Relaxed structures: amorphous In78Sn17Ge5 oxide

A learned potential made each cell by melting and quenching, and DFT then relaxed it at 0 K.

A cell of the glass, with its volume free (Ge2In30O61Sn6), relaxed in r2SCAN+rVV10:
99
Lattice="10.9821 0 0 0 10.9821 0 0 0 10.9821" pbc="T T T"
Sn 0.957 7.274 0.09
In 3.02 9.566 0.074
O 6.516 10.325 0.212
In 0.905 3.888 0.261
O 7.953 1.718 0.491
O 7.367 7.788 0.616
O 2.926 0.627 0.751
O 10.121 7.659 0.751
O 6.722 4.382 0.947
O 4.724 8.626 0.917
In 8.153 5.861 1.088
O 0.178 0.147 1.345
O 4.234 5.713 1.359
In 9.736 2.067 1.519
O 9.719 4.267 1.549
O 1.116 5.672 1.461
O 2.029 8.278 1.527
Ge 1.617 0.986 1.906
In 5.039 1.261 1.89
Sn 6.599 9.108 1.929
O 0.99 2.635 2.099
O 3.758 2.865 2.354
In 3.746 7.382 2.421
In 5.222 4.324 2.531
In 10.122 8.516 2.659
O 8.326 9.634 2.84
O 5.433 10.513 2.877
Sn 10.79 5.323 2.972
O 9.073 6.598 2.964
O 6.28 2.325 3.342
O 2.367 0.67 3.449
O 9.052 1.809 3.437
O 5.861 7.824 3.399
O 6.767 4.992 3.847
O 10.841 9.986 3.899
In 2.547 2.841 4.063
O 4.049 5.936 4.147
O 0.281 7.018 4.135
Sn 7.914 3.307 4.162
O 1.353 4.643 4.187
O 3.079 8.482 4.201
In 8.938 10.856 4.495
O 9.599 4.454 4.592
In 1.78 10.027 4.608
In 5.014 9.437 4.654
Sn 5.848 6.36 5.101
In 2.242 6.542 5.121
O 4.25 3.011 5.233
In 5.605 1.443 5.297
In 9.464 6.693 5.357
O 6.927 10.579 5.443
O 4.078 10.969 5.669
O 1.419 2.322 5.752
O 7.232 2.651 5.921
In 0.311 4.027 6.02
O 9.346 8.775 5.981
O 9.628 0.952 6.086
O 5.461 8.101 6.16
O 7.604 6.605 6.28
O 1.506 10.442 6.617
O 5.372 5.237 6.66
O 1.554 7.767 6.668
In 7.363 8.868 6.712
O 2.26 4.993 6.87
O 10.458 5.709 6.983
In 0.467 1.239 7.216
In 4.003 3.77 7.159
In 10.962 9.095 7.342
In 8.462 1.953 7.472
In 3.344 10.871 7.636
O 10.359 3.037 7.714
O 4.139 1.815 7.918
In 1.316 6.368 8.184
In 6.629 5.594 8.274
O 10.318 10.858 8.382
O 7.837 3.758 8.569
O 7.446 8.967 8.745
In 9.648 4.798 8.761
O 7.324 1.046 8.95
O 10.631 7.741 8.875
O 1.794 0.908 9.048
O 5.159 4.125 9.124
O 5.33 6.808 9.315
O 4.123 9.918 9.287
O 8.298 6.08 9.775
In 3.472 1.975 9.907
O 0.297 5.376 9.867
O 2.518 6.935 9.864
In 5.721 8.687 9.916
In 8.926 8.17 10.014
Sn 0.152 0.146 10.195
O 2.682 3.828 10.246
In 6.707 3.079 10.254
In 4.045 5.486 10.326
O 1.134 9.368 10.253
Ge 7.801 0.279 10.448
O 10.71 2.161 10.597
O 9.239 10.273 10.686
O 5.219 1.854 10.954

A cell of the glass, with its volume free (Ge2In30O63Sn7), relaxed in r2SCAN+rVV10:
102
Lattice="10.9589 0 0 0 10.9589 0 0 0 10.9589" pbc="T T T"
O 2.848 0.935 0.194
O 5.778 10.458 0.223
O 8.751 10.714 0.345
O 5.289 3.744 0.39
In 9.9 1.603 0.477
In 9.649 5.175 0.851
In 6.88 6.848 0.925
In 3.677 4.766 1.026
In 1.44 7.222 0.971
O 0.415 0 1.183
In 4.427 9.237 1.191
In 9.891 9.315 1.561
In 7.209 0.365 1.661
O 4.972 7.247 1.667
O 0.17 2.778 1.805
O 7.703 5.165 1.796
O 10.46 7.16 1.83
In 1.719 1.425 2.105
O 5.504 1.618 2.057
O 7.949 8.187 2.081
O 8.39 2.269 2.19
In 6.534 3.512 2.15
O 2.608 8.595 2.185
O 2.354 5.776 2.318
O 5.752 9.991 2.923
O 10.233 4.838 3.029
O 4.943 4.764 3.071
O 8.543 10.416 3.141
O 2.969 0.13 3.182
Sn 9.926 2.852 3.529
In 3.999 6.826 3.478
O 2.65 2.932 3.627
O 10.945 9.169 3.629
In 1.357 4.76 3.833
In 10.128 6.987 3.785
Sn 7.221 8.923 3.786
In 4.88 0.691 3.88
O 0.303 1.189 3.907
Sn 1.943 9.509 3.907
O 5.895 2.478 4.462
O 5.757 7.612 4.52
Sn 4.295 3.742 4.733
In 9.786 10.899 4.741
O 2.911 8.056 4.844
O 8.867 1.844 4.943
O 8.517 7.604 4.875
O 3.098 5.374 5.031
O 0.271 3.554 5.206
O 0.507 6.315 5.182
O 8.423 4.722 5.373
In 6.924 6.117 5.429
In 1.623 1.908 5.472
O 7.404 9.832 5.651
O 1.783 10.581 5.67
O 4.585 10.756 5.69
In 7.449 2.926 5.942
O 5.594 4.646 6.041
O 3.504 2.533 6.234
O 10.27 9.669 6.339
In 2.367 6.773 6.468
In 5.37 9.059 6.549
In 10.296 5.095 6.569
Sn 8.612 8.617 6.78
O 0.123 1.107 6.91
O 6.75 7.505 7.039
Ge 0.929 10.441 7.225
In 4.591 0.954 7.424
O 3.707 8.122 7.495
O 6.319 2.371 7.554
O 9.416 3.503 7.645
O 9.274 6.786 7.563
O 0.863 6.235 7.83
In 4.995 4.078 8.018
O 2.376 0.369 8.239
O 5.784 10.366 8.206
Ge 10.402 2.107 8.251
O 1.056 3.215 8.25
O 3.554 5.559 8.253
O 0.789 9.226 8.463
O 8.871 1.232 8.64
O 6.77 4.786 8.8
O 8.493 8.968 8.76
In 7.437 6.717 8.857
O 4.148 2.335 9.03
In 7.803 3.061 9.242
In 1.665 5.027 9.332
Sn 3.968 7.433 9.343
In 10.403 7.545 9.279
Sn 2.192 2.049 9.501
In 7.441 10.695 9.485
O 0.289 1.265 9.735
O 5.82 7.392 10.014
In 1.485 10.213 10.322
O 3.221 8.991 10.399
O 6.956 1.63 10.484
O 0.248 5.927 10.544
O 9.392 3.455 10.57
O 8.608 6.705 10.551
O 2.95 6.325 10.682
O 2.3 3.622 10.774
O 0.219 8.655 10.885
In 4.933 1.6 10.95

A cell of the glass, with its volume free (Ge2In30O61Sn6), relaxed in r2SCAN+rVV10:
99
Lattice="10.8471 0 0 0 10.8471 0 0 0 10.8471" pbc="T T T"
In 2.018 9.797 0.189
O 6.545 7.32 0.369
O 4.997 1.773 0.825
O 5.914 4.27 0.89
Ge 0.383 1.734 0.985
In 7.075 2.379 0.99
O 10.122 8.439 0.982
In 5.459 10.562 1.024
O 1.969 0.967 1.082
In 7.534 5.615 1.232
O 9.896 0.613 1.301
O 3.092 3.651 1.318
O 8.658 3.853 1.515
O 3.191 6.288 1.56
In 1.446 4.876 1.788
O 4.57 8.61 1.838
O 7.34 9.88 1.884
O 1.554 9.248 2.106
O 0.293 2.984 2.263
In 3.503 1.901 2.4
In 4.57 4.947 2.391
In 6.495 8.107 2.463
Ge 10.021 7.797 2.584
O 8.575 6.811 2.761
O 0.461 6.594 2.881
In 2.856 7.889 2.915
O 4.727 0.299 2.984
O 6.182 6.081 2.97
O 7.445 1.848 3.167
In 9.155 3.064 3.402
In 8.292 10.663 3.516
O 9.922 9.143 3.715
In 0.784 10.391 3.68
O 4.5 3.452 3.841
O 2.2 1.15 4.009
O 1.753 4.447 3.959
O 10.086 1.011 4.339
O 7.127 8.474 4.409
O 3.514 6.676 4.456
O 2.386 9.348 4.624
O 7.597 4.24 4.808
In 0.193 5.633 4.791
In 7.319 6.35 4.766
In 3.917 10.794 4.81
In 1.008 2.521 4.939
In 6.229 2.667 5.008
O 10.173 3.726 5.108
In 3.413 4.769 5.317
O 7.641 10.751 5.491
O 0.823 7.276 5.795
O 4.826 1.448 5.862
O 9.22 6.211 5.851
In 2.869 7.888 6.097
O 5.91 6.995 6.174
O 4.617 9.35 6.17
Sn 6.634 9.121 6.281
O 2.184 3.384 6.438
In 9.266 0.701 6.503
O 5.035 4.209 6.59
O 10.579 9.707 6.699
O 7.678 2.341 6.836
O 0.436 1.364 6.924
In 8.481 4.326 6.875
Sn 10.072 7.772 6.958
O 3.222 6.133 7.233
O 8.127 8.226 7.261
In 3.892 2.499 7.407
Sn 5.255 5.936 7.758
O 2.451 8.956 7.85
Sn 1.189 10.499 7.851
O 6.308 10.487 7.942
O 2.897 0.724 8.066
O 10.099 4.07 8.141
O 7.19 5.496 8.223
In 0.91 2.869 8.3
In 4.348 9.917 8.328
O 0.205 6.753 8.399
O 8.96 0.623 8.563
Sn 7.105 1.433 8.714
O 5.39 7.836 8.753
O 5.283 2.313 8.911
O 2.657 3.672 9.051
In 2.173 5.841 9.08
In 7.52 7.402 9.248
O 9.29 8.55 9.461
O 4.299 5.599 9.683
O 0.544 10.439 9.73
O 7.788 2.958 9.917
In 9.526 4.062 10.182
O 0.121 2.504 10.278
Sn 10.647 7.234 10.32
In 4.365 3.481 10.414
O 1.903 7.691 10.366
O 4.053 9.74 10.417
In 9.207 10.43 10.402
O 8.894 6.059 10.469
O 7.155 0.454 10.608
O 0.619 5.329 10.734
In 4.405 7.482 10.779

A cell of the glass, with its volume free (Ge2In30O63Sn7), relaxed in r2SCAN+rVV10:
102
Lattice="11.0777 0 0 0 11.0777 0 0 0 11.0777" pbc="T T T"
In 10.455 8.043 0.126
In 6.85 8.892 0.087
In 10.211 2.651 0.278
O 8.831 9.499 0.28
In 1.438 10.661 0.256
O 2.364 1.56 0.48
In 5.501 4.494 0.593
O 1.641 7.607 0.578
O 10.642 0.623 0.699
Sn 6.749 1.338 1.065
O 6.97 7.034 1.319
O 9.98 6.509 1.442
O 5.236 9.006 1.54
O 0.157 9.305 1.636
O 4.777 0.922 1.804
In 0.531 5.237 1.79
O 4.574 5.947 1.942
O 2.552 10.17 2.034
O 6.556 3.337 2.073
O 10.409 3.535 2.142
In 3.152 2.297 2.226
In 9.625 10.515 2.163
Ge 5.449 7.445 2.33
O 7.69 0.209 2.447
O 2.332 4.166 2.383
Sn 1.749 8.375 2.507
In 8.501 6.687 2.841
O 1.37 6.54 3.136
In 4.382 10.363 3.073
O 3.733 8.101 3.534
O 9.095 8.816 3.492
In 10.896 2.418 3.726
O 10.434 0.431 3.83
O 1.837 1.663 3.835
O 6.456 7.863 3.774
O 4.362 2.719 3.922
In 3.019 5.546 3.894
Sn 6.084 3.803 3.991
O 7.502 5.299 4.173
In 7.434 9.834 4.332
O 0.899 8.832 4.405
O 9.814 6.22 4.554
O 5.692 10.801 4.64
O 4.941 5.334 4.702
O 3.097 10.469 4.936
In 1.033 10.896 4.894
Sn 10.206 8.08 5.138
Sn 2.925 2.472 5.353
O 7.142 2.925 5.382
O 2.182 4.254 5.434
O 10.352 3.1 5.525
In 6.307 6.741 5.525
Sn 3.347 8.582 5.587
In 8.833 4.53 5.729
O 2.45 6.854 5.694
O 8.049 0.159 5.833
O 8.201 8.4 5.954
In 6.212 1.134 6.339
O 10.701 10.036 6.355
O 1.552 1.316 6.539
O 4.984 7.995 6.639
O 4.299 2.031 6.651
Ge 9.242 10.816 6.995
O 10.451 7.465 7.057
In 2.472 5.463 7.184
O 7.42 6.127 7.221
O 2.551 9.356 7.353
In 11.028 2.587 7.491
In 3.102 0.397 7.73
O 9.465 4.201 7.736
O 4.443 5.012 7.69
O 5.102 10.831 7.744
Sn 8.509 7.786 7.931
O 9.577 1.109 8.035
O 6.692 2.297 8.084
In 0.782 8.59 8.148
O 1.266 4.095 8.195
O 8.786 9.776 8.357
In 4.644 9.074 8.617
In 4.965 3.244 8.687
In 5.781 6.261 8.693
O 1.524 6.71 8.736
O 3.408 1.946 9.113
O 6.81 8.107 9.126
In 8.058 3.322 9.177
In 10.74 5.324 9.163
O 9.651 7.112 9.485
O 0.258 2.084 9.625
O 6.478 4.685 9.81
O 4.362 7.397 9.763
O 0.191 9.685 9.821
O 3.083 10.338 9.815
In 9.508 11.066 9.986
In 2.01 3.153 10.102
O 9.382 4.275 10.42
O 3.716 4.492 10.473
In 2.71 6.338 10.498
In 4.294 0.691 10.7
O 8.332 1.691 10.809
O 6.227 10.865 10.799
O 5.527 2.446 10.873
O 0.992 4.89 10.856

A cell of the glass, with its volume free (Ge2In30O61Sn6), relaxed in r2SCAN+rVV10:
99
Lattice="10.8292 0 0 0 10.8292 0 0 0 10.8292" pbc="T T T"
O 4.388 6.542 0.044
In 2.991 1.389 0.223
O 7.339 2.109 0.248
In 5.999 10.82 0.36
O 1.289 2.705 0.604
O 1.574 5.537 0.554
O 10.332 7.166 0.643
O 9.028 4.356 0.885
In 6.343 6.083 0.951
In 0.978 9.094 1.023
O 7.924 10.209 1.277
In 8.755 8.279 1.43
O 1.875 0.207 1.611
O 4.509 1.287 1.736
O 9.666 1.604 1.738
O 6.147 4.037 1.775
In 10.612 5.321 1.823
O 5.272 9.446 1.778
In 3.205 6.371 1.865
Sn 7.909 3.012 1.997
O 2.523 8.311 2.213
In 0.808 1.83 2.582
O 7.617 7.007 2.632
O 10.346 9.162 2.644
O 5.13 6.633 2.709
O 3.188 4.538 2.801
In 3.613 10.451 2.878
In 4.671 3.096 3.009
In 8.968 10.805 3.061
O 0.071 3.679 3.321
O 0.945 6.258 3.276
Sn 6.089 8.321 3.269
O 7.558 1.553 3.411
O 8.354 4.175 3.635
O 2.392 2.264 3.932
In 1.195 8.203 3.897
O 7.659 9.499 4.106
In 1.702 4.584 4.3
O 2.108 10.059 4.293
O 10.38 0.941 4.351
In 7.06 5.594 4.449
O 4.882 9.532 4.357
O 4.673 1.405 4.492
In 9.173 2.622 4.742
O 5.649 4.023 4.812
In 6.334 0.184 5.19
O 9.048 6.422 5.249
O 6.272 7.414 5.214
O 2.687 7.293 5.449
Ge 3.309 2.121 5.5
O 10.812 8.654 5.629
In 0.803 10.7 5.712
O 2.892 3.882 5.834
In 8.581 8.36 5.82
O 7.51 1.848 5.999
In 4.385 8.335 6.026
O 0.772 5.653 6.45
O 10.11 3.233 6.546
O 2.099 1.331 6.559
Sn 6.134 3.272 6.634
O 7.52 4.842 6.649
Sn 9.642 5.188 6.705
O 7.814 10.096 6.683
Sn 1.314 7.571 6.945
O 5.167 10.142 6.916
O 4.504 2.077 6.963
O 2.273 9.417 7.318
O 10.51 0.358 7.459
In 3 4.892 7.586
In 8.418 1.022 7.77
O 5.023 4.529 7.926
O 5.094 7.532 7.949
O 7.939 7.588 7.867
In 0.669 2.206 8.034
In 3.799 0.342 8.098
In 6.539 6.025 8.17
O 10.743 8.079 8.274
In 6.609 9.226 8.323
O 7.087 2.724 8.411
O 2.559 6.723 8.376
O 9.513 5.295 8.699
O 1.648 3.891 8.863
In 0.818 9.925 8.875
O 2.029 0.875 9.201
O 9.725 2.074 9.276
O 7.568 10.74 9.411
In 9.376 7.23 9.537
Sn 3.78 7.883 9.568
In 8.567 3.747 9.75
O 4.953 9.519 9.671
O 4.774 1.231 9.823
In 5.595 3.161 9.932
O 6.774 4.952 9.988
O 2.21 8.918 10.178
O 10.357 9.869 10.511
Ge 2.036 4.065 10.616
O 7.568 7.524 10.641
O 3.713 3.578 10.728
In 9.081 0.647 10.779

A cell of the glass, with its volume free (Ge2In30O63Sn7), relaxed in r2SCAN+rVV10:
102
Lattice="10.9564 0 0 0 10.9564 0 0 0 10.9564" pbc="T T T"
O 7.699 3.151 0.443
O 7.534 0.298 0.458
O 4.952 4.346 0.471
Sn 3.614 2.846 0.643
O 1.668 7.134 0.603
O 5.057 1.368 0.802
In 8.991 5.06 0.764
O 9.881 9.645 0.807
O 2.491 4.521 0.955
O 10.495 1.415 1.372
O 10.837 4.337 1.427
O 9.89 6.982 1.401
O 7.243 8.25 1.364
O 2.208 1.592 1.514
O 3.906 9.508 1.678
In 6.785 1.814 2.037
In 5.381 7.626 1.987
In 0.644 6.35 2.431
In 3.818 0.554 2.473
O 3.437 6.976 2.543
O 8.177 5.427 2.629
In 10.065 10.636 2.626
In 0.583 2.914 2.842
O 4.116 2.854 2.761
In 3.603 4.921 3.049
O 5.577 5.673 3.002
In 8.555 7.503 2.959
O 8.28 0.799 3.157
Sn 2.735 8.72 3.256
O 0.813 8.31 3.38
O 5.586 0.626 3.573
O 1.528 4.919 3.627
O 2.29 10.646 3.55
O 6.811 3.091 3.736
Ge 6.939 4.825 3.684
O 6.557 8.172 3.782
O 9.057 9.276 3.962
O 9.794 3.432 4.073
O 10.022 6.639 4.426
In 7.002 10.249 4.432
O 10.685 0.525 4.493
O 1.646 2.453 4.578
Sn 9.089 1.72 4.828
In 4.846 2.364 4.829
O 3.843 8.538 4.888
O 3.979 4.428 5.053
O 7.435 5.507 5.258
In 10.597 8.489 5.292
In 1.8 0.526 5.39
In 9.591 4.953 5.624
In 1.967 4.212 5.671
In 6.362 7.353 5.692
O 7.677 0.78 5.89
O 3.792 1.019 6.082
O 1.464 9.365 6.257
O 6.498 9.358 6.271
O 5.923 3.254 6.357
O 1.76 6.464 6.455
O 9.26 2.796 6.601
Sn 3.026 8.033 6.607
O 4.684 6.767 6.73
O 9.782 9.596 6.908
O 0.351 4.377 7.04
In 4.668 4.691 7.129
O 9.903 6.415 7.241
O 2.989 3.542 7.424
O 1.314 0.95 7.451
In 7.342 2.442 7.492
O 7.232 7.249 7.725
In 7.903 9.921 7.652
In 10.865 2.416 7.918
Ge 0.691 6.166 7.921
In 3.354 1.647 8.097
In 0.46 9.937 8.182
O 7.716 4.357 8.48
O 3.633 8.485 8.45
O 0.78 7.848 8.625
O 7.783 0.852 8.767
Sn 8.594 6.282 8.81
In 5.511 7.588 8.828
O 5.577 2.56 9.101
O 1.857 5.439 9.125
O 4.957 5.494 9.078
O 10.478 0.563 9.351
O 3.945 0.152 9.486
O 9.073 8.307 9.535
O 6.566 9.467 9.477
O 10.228 3.121 9.744
In 5.924 0.603 9.917
O 10.235 5.814 9.912
O 2.267 2.467 9.998
Sn 6.362 4.248 10.029
O 1.389 9.841 10.283
In 3.358 9.297 10.449
In 0.824 4.256 10.492
O 7.447 5.946 10.534
In 9.046 1.601 10.588
In 3.313 6.008 10.617
In 10.95 7.958 10.673
O 4.65 7.618 10.837
In 1.038 0.851 10.871
Sn 8.056 9.318 10.935
